Relaxed structures: R-3c AlF3(01-12) on P3121 GeO2(10-11)

3 cells of AlF3(01-12) on 2 of GeO2(10-11), with [01-1-1] along [1-210]; the film is strained by −1.4% and −1.6% in the plane and −0.3% along its normal. The learned potential PET-MAD placed the film on the substrate, for up to three pairs of terminations. DFT then relaxed up to 6 Å on each side of the interface, with the rest of the substrate held and the rest of the film rigid, and the same atoms of each slab alone.

The interface (36 Al, 108 F, 36 Ge and 72 O atoms), relaxed in r2SCAN+rVV10:
252
Lattice="4.9275 0 0 0 14.1621 0 0 0 56" pbc="T T F"
O 1.524 1.927 7.538
O 3.988 9.008 7.538
O 4.482 4.033 8.247
O 2.019 11.114 8.247
Ge 0.605 2.662 8.688
Ge 3.069 9.743 8.688
O 2.32 5.785 8.833
O 4.783 12.866 8.833
Ge 3.925 5.257 9.285
Ge 1.462 12.338 9.285
O 4.749 6.808 9.383
O 2.285 13.889 9.383
Ge 1.492 7.062 9.636
Ge 3.956 14.143 9.636
O 4.391 1.62 9.693
O 1.927 8.701 9.693
O 1.402 3.348 10.174
O 3.866 10.428 10.174
O 3.895 4.797 10.994
O 1.431 11.878 10.994
O 1.803 6.716 11.59
O 4.267 13.797 11.59
Ge 1.156 2.746 11.767
Ge 3.62 9.827 11.767
O 2.004 1.218 12.066
O 4.468 8.299 12.066
Ge 2.807 5.279 12.229
Ge 0.343 12.361 12.229
O 4.503 2.464 12.453
O 2.039 9.545 12.453
Ge 3.618 1 12.655
Ge 1.154 8.081 12.655
O 1.726 4.053 12.799
O 4.19 11.134 12.799
O 3.76 5.784 13.586
O 1.296 12.865 13.586
O 3.76 0.464 14.297
O 1.296 7.545 14.297
O 1.726 2.195 15.084
O 4.19 9.276 15.084
Ge 3.564 5.299 15.258
Ge 1.1 12.38 15.258
O 4.369 3.769 15.548
O 1.905 10.85 15.548
Ge 2.727 0.869 15.644
Ge 0.264 7.95 15.644
O 1.905 5.05 15.74
O 4.369 12.131 15.74
Ge 1.1 3.521 16.029
Ge 3.564 10.602 16.029
O 4.19 6.625 16.204
O 1.726 13.706 16.204
O 3.76 1.275 16.991
O 1.296 8.356 16.991
O 1.296 3.035 17.702
O 3.76 10.116 17.702
O 4.19 4.766 18.489
O 1.726 11.847 18.489
Ge 3.564 0.789 18.664
Ge 1.1 7.871 18.664
Ge 0.264 3.441 19.049
O 1.905 6.341 18.953
Ge 2.727 10.522 19.049
O 4.369 13.422 18.953
O 1.905 0.541 19.145
O 4.369 7.622 19.145
Ge 3.564 6.092 19.435
Ge 1.1 13.173 19.435
O 4.19 2.115 19.61
O 1.726 9.196 19.61
O 1.296 3.846 20.396
O 3.76 10.927 20.396
O 3.76 5.607 21.108
O 1.296 12.688 21.108
O 4.157 0.269 21.958
O 1.744 7.347 21.977
Ge 1.125 3.375 22.072
Ge 3.598 10.406 22.063
O 1.915 1.841 22.419
O 4.444 8.92 22.361
Ge 0.242 13.095 22.424
Ge 2.781 6.03 22.49
O 4.407 3.093 22.59
O 1.947 10.195 22.558
Ge 3.566 1.609 22.91
Ge 1.148 8.669 22.94
O 1.802 4.663 22.994
O 4.198 11.765 23.014
O 3.863 6.452 23.762
O 1.242 13.548 23.794
O 3.695 1.098 24.615
O 1.463 8.351 24.627
O 4.281 9.857 25.161
Ge 1.025 12.979 25.413
O 1.623 2.797 25.494
O 4.352 4.39 25.523
O 1.848 5.755 25.538
Ge 3.57 5.963 25.453
O 1.839 11.447 25.647
Ge 2.57 1.448 25.892
Ge 3.511 11.151 25.916
Ge 0.379 8.597 25.987
O 4.325 12.693 25.985
Ge 1.04 4.349 26.19
O 4.171 7.343 26.299
O 1.639 0.068 26.47
F 3.567 1.515 27.384
O 1.083 9.102 27.452
F 3.53 10.566 27.619
O 1.196 4.374 27.838
F 3.571 5.494 27.837
F 1.972 11.963 28.903
F 1.935 7.1 29.024
F 4.367 7.682 29.046
F 4.457 12.425 28.958
F 1.881 2.384 29.137
F 4.38 3.037 29.141
Al 0.961 8.567 29.193
F 4.911 0.579 29.415
Al 3.419 1.633 29.362
Al 3.435 6.172 29.406
Al 3.435 10.954 29.409
F 2.461 0.073 29.452
Al 0.983 3.977 29.488
Al 0.972 13.287 29.486
F 2.428 9.558 29.669
F 4.926 10.086 29.688
F 2.493 4.75 30.033
F 0.024 5.383 29.997
F 3.355 1.878 31.117
F 3.29 6.793 31.149
F 0.864 8.174 31.066
F 3.296 11.518 31.097
F 0.875 12.844 31.14
F 0.834 3.315 31.188
F 4.16 0.032 32.488
F 1.705 0.597 32.474
F 4.137 4.769 32.505
F 1.676 5.345 32.513
F 4.153 9.525 32.451
F 1.688 10.088 32.472
Al 3.184 6.252 32.839
Al 0.728 8.589 32.803
Al 3.201 1.519 32.875
Al 0.719 3.891 32.867
Al 3.187 10.947 32.865
Al 0.73 13.324 32.906
F 2.23 2.963 33.229
F 4.689 7.15 33.222
F 4.688 11.863 33.216
F 2.231 12.425 33.237
F 4.689 2.406 33.26
F 2.215 7.713 33.25
F 3.071 1.005 34.586
F 0.592 4.395 34.585
F 3.071 5.725 34.586
F 0.592 9.116 34.585
F 3.071 10.446 34.586
F 0.592 13.836 34.585
F 1.472 2.426 35.928
F 3.931 2.977 35.939
F 1.472 7.146 35.928
F 3.931 7.698 35.939
F 1.472 11.867 35.928
F 3.931 12.419 35.939
Al 2.966 1.52 36.31
Al 0.502 3.879 36.309
Al 2.966 6.24 36.31
Al 0.502 8.6 36.309
Al 2.966 10.961 36.31
Al 0.502 13.32 36.309
F 1.999 0.064 36.68
F 4.458 0.611 36.688
F 1.999 4.784 36.68
F 4.458 5.331 36.688
F 1.999 9.505 36.68
F 4.458 10.052 36.688
F 2.861 2.035 38.033
F 0.413 3.365 38.034
F 2.861 6.755 38.033
F 0.413 8.086 38.034
F 2.861 11.476 38.033
F 0.413 12.806 38.034
F 3.741 0.065 39.376
F 1.272 0.617 39.387
F 3.741 4.786 39.376
F 1.272 5.338 39.387
F 3.741 9.507 39.376
F 1.272 10.058 39.387
Al 2.771 1.519 39.757
Al 0.307 3.88 39.757
Al 2.771 6.239 39.757
Al 0.307 8.601 39.757
Al 2.771 10.96 39.757
Al 0.307 13.321 39.757
F 4.268 2.424 40.128
F 1.8 2.971 40.136
F 4.268 7.145 40.128
F 1.8 7.692 40.136
F 4.268 11.865 40.128
F 1.8 12.412 40.136
F 2.682 1.005 41.482
F 0.202 4.395 41.481
F 2.682 5.725 41.482
F 0.202 9.116 41.481
F 2.682 10.446 41.482
F 0.202 13.836 41.481
F 1.082 2.426 42.824
F 3.541 2.977 42.835
F 1.082 7.146 42.824
F 3.541 7.698 42.835
F 1.082 11.867 42.824
F 3.541 12.419 42.835
Al 2.575 1.513 43.171
Al 2.575 6.234 43.171
Al 2.575 10.954 43.171
Al 0.106 3.871 43.254
Al 0.106 8.591 43.254
Al 0.106 13.312 43.254
F 1.604 0.067 43.601
F 4.065 0.62 43.604
F 1.604 4.787 43.601
F 4.065 5.34 43.604
F 1.604 9.508 43.601
F 4.065 10.061 43.604
F 2.45 2.096 44.864
F 2.45 6.817 44.864
F 2.45 11.538 44.864
F 4.918 3.376 45.004
F 4.918 8.097 45.004
F 4.918 12.817 45.004
F 3.283 0.05 46.31
F 3.283 4.771 46.31
F 3.283 9.492 46.31
F 0.915 0.544 46.35
F 0.915 5.265 46.35
F 0.915 9.986 46.35
Al 2.352 1.532 46.498
Al 2.352 6.252 46.498
Al 2.352 10.973 46.498
Al 4.79 3.851 46.854
Al 4.79 8.572 46.854
Al 4.79 13.292 46.854
F 3.776 2.35 47.088
F 1.351 2.826 47.137
F 3.776 7.071 47.088
F 1.351 7.546 47.137
F 3.776 11.792 47.088
F 1.351 12.267 47.137
F 4.65 4.404 48.425
F 4.65 9.124 48.425
F 4.65 13.845 48.425

The strained slab of R-3c AlF3(01-12) alone (36 Al and 108 F atoms), relaxed in r2SCAN+rVV10:
144
Lattice="4.9275 0 0 0 14.1621 0 0 0 34.56" pbc="T T F"
F 3.545 0.951 6.918
F 3.549 5.674 6.917
F 3.547 10.395 6.913
F 1.935 2.54 8.191
F 4.445 3.007 8.237
F 1.937 7.264 8.195
F 4.445 7.731 8.237
F 1.936 11.984 8.191
F 4.445 12.45 8.233
Al 3.423 1.514 8.478
Al 3.425 6.235 8.478
Al 3.424 10.956 8.474
Al 0.938 3.835 8.82
Al 0.937 8.559 8.821
Al 0.937 13.277 8.819
F 2.373 0.098 8.988
F 0.002 0.592 9.011
F 2.371 4.825 8.993
F 0.005 5.313 9.011
F 2.373 9.544 8.994
F 0.001 10.035 9.014
F 3.304 1.999 10.318
F 3.293 6.72 10.318
F 3.301 11.429 10.315
F 0.837 3.275 10.457
F 0.84 7.997 10.457
F 0.838 12.717 10.456
F 4.155 0.033 11.711
F 1.682 0.58 11.721
F 4.153 4.751 11.712
F 1.684 5.3 11.721
F 4.154 9.471 11.713
F 1.687 10.018 11.718
Al 3.183 1.498 12.061
Al 0.713 3.853 12.148
Al 3.184 6.219 12.061
Al 0.714 8.574 12.149
Al 3.185 10.939 12.061
Al 0.713 13.294 12.148
F 4.671 2.393 12.497
F 2.218 2.95 12.488
F 4.671 7.115 12.498
F 2.22 7.672 12.486
F 4.673 11.832 12.5
F 2.218 12.39 12.489
F 3.057 0.998 13.829
F 0.578 4.389 13.828
F 3.057 5.719 13.829
F 0.578 9.109 13.828
F 3.057 10.44 13.829
F 0.578 13.83 13.828
F 1.458 2.419 15.171
F 3.917 2.971 15.182
F 1.458 7.14 15.171
F 3.917 7.692 15.182
F 1.458 11.861 15.171
F 3.917 12.412 15.182
Al 2.951 1.513 15.552
Al 0.488 3.873 15.552
Al 2.951 6.234 15.552
Al 0.488 8.594 15.552
Al 2.951 10.955 15.552
Al 0.488 13.314 15.552
F 1.985 0.057 15.923
F 4.444 0.604 15.931
F 1.985 4.778 15.923
F 4.444 5.325 15.931
F 1.985 9.499 15.923
F 4.444 10.046 15.931
F 2.847 2.028 17.276
F 0.399 3.359 17.277
F 2.847 6.749 17.276
F 0.399 8.079 17.277
F 2.847 11.47 17.276
F 0.399 12.8 17.277
F 3.726 0.059 18.619
F 1.258 0.611 18.63
F 3.726 4.78 18.619
F 1.258 5.332 18.63
F 3.726 9.5 18.619
F 1.258 10.052 18.63
Al 2.756 1.512 19
Al 0.293 3.874 19
Al 2.756 6.233 19
Al 0.293 8.594 19
Al 2.756 10.954 19
Al 0.293 13.315 19
F 4.253 2.418 19.37
F 1.785 2.965 19.379
F 4.253 7.138 19.37
F 1.785 7.685 19.379
F 4.253 11.859 19.37
F 1.785 12.406 19.379
F 2.667 0.998 20.724
F 0.188 4.389 20.723
F 2.667 5.719 20.724
F 0.188 9.109 20.723
F 2.667 10.44 20.724
F 0.188 13.83 20.723
F 1.068 2.419 22.067
F 3.527 2.971 22.077
F 1.068 7.14 22.067
F 3.527 7.692 22.077
F 1.068 11.861 22.067
F 3.527 12.412 22.077
Al 2.561 1.507 22.414
Al 2.561 6.228 22.414
Al 2.561 10.948 22.414
Al 0.091 3.864 22.497
Al 0.091 8.585 22.497
Al 0.091 13.306 22.497
F 1.59 0.061 22.844
F 4.05 0.614 22.846
F 1.59 4.781 22.844
F 4.05 5.334 22.846
F 1.59 9.502 22.844
F 4.05 10.055 22.846
F 2.435 2.09 24.106
F 2.435 6.811 24.106
F 2.435 11.531 24.106
F 4.904 3.37 24.246
F 4.904 8.09 24.246
F 4.904 12.811 24.246
F 3.269 0.044 25.553
F 0.901 0.538 25.593
F 3.269 4.765 25.553
F 0.901 5.259 25.593
F 3.269 9.486 25.553
F 0.901 9.979 25.593
Al 2.338 1.525 25.741
Al 2.338 6.246 25.741
Al 2.338 10.967 25.741
Al 4.776 3.845 26.097
Al 4.776 8.565 26.097
Al 4.776 13.286 26.097
F 3.761 2.344 26.331
F 3.761 7.065 26.331
F 3.761 11.785 26.331
F 1.337 2.82 26.379
F 1.337 7.54 26.379
F 1.337 12.261 26.379
F 4.636 4.397 27.668
F 4.636 9.118 27.668
F 4.636 13.839 27.668
